Relaxed crystal structures

CaNb8O14 (Pbam), relaxed in r2SCAN:
{"group": "Pbam", "cell": {"a": 9.101, "b": 10.319, "c": 5.955}, "sites": [["Ca", "2a", 0, 0, 0], ["Nb", "4g", 0.1202, 0.3352, 0], ["Nb", "4h", 0.1146, 0.8365, 0.5], ["Nb", "8i", 0.1276, 0.5764, 0.2315], ["O", "2b", 0, 0, 0.5], ["O", "2d", 0, 0.5, 0.5], ["O", "4g", 0.2285, 0.1466, 0], ["O", "4h", 0.2359, 0.6813, 0.5], ["O", "8i", 0.0047, 0.7515, 0.2475], ["O", "8i", 0.2347, 0.9136, 0.243]]}

MgNb8O14 (Pbam), relaxed in r2SCAN:
{"group": "Pbam", "cell": {"a": 8.616, "b": 10.502, "c": 6.014}, "sites": [["Mg", "2a", 0, 0, 0], ["Nb", "4g", 0.1218, 0.3361, 0], ["Nb", "4h", 0.1061, 0.8335, 0.5], ["Nb", "8i", 0.1356, 0.574, 0.2322], ["O", "2b", 0, 0, 0.5], ["O", "2d", 0, 0.5, 0.5], ["O", "4g", 0.2018, 0.1322, 0], ["O", "4h", 0.2441, 0.6833, 0.5], ["O", "8i", 0.0025, 0.7402, 0.2541], ["O", "8i", 0.2215, 0.911, 0.2345]]}
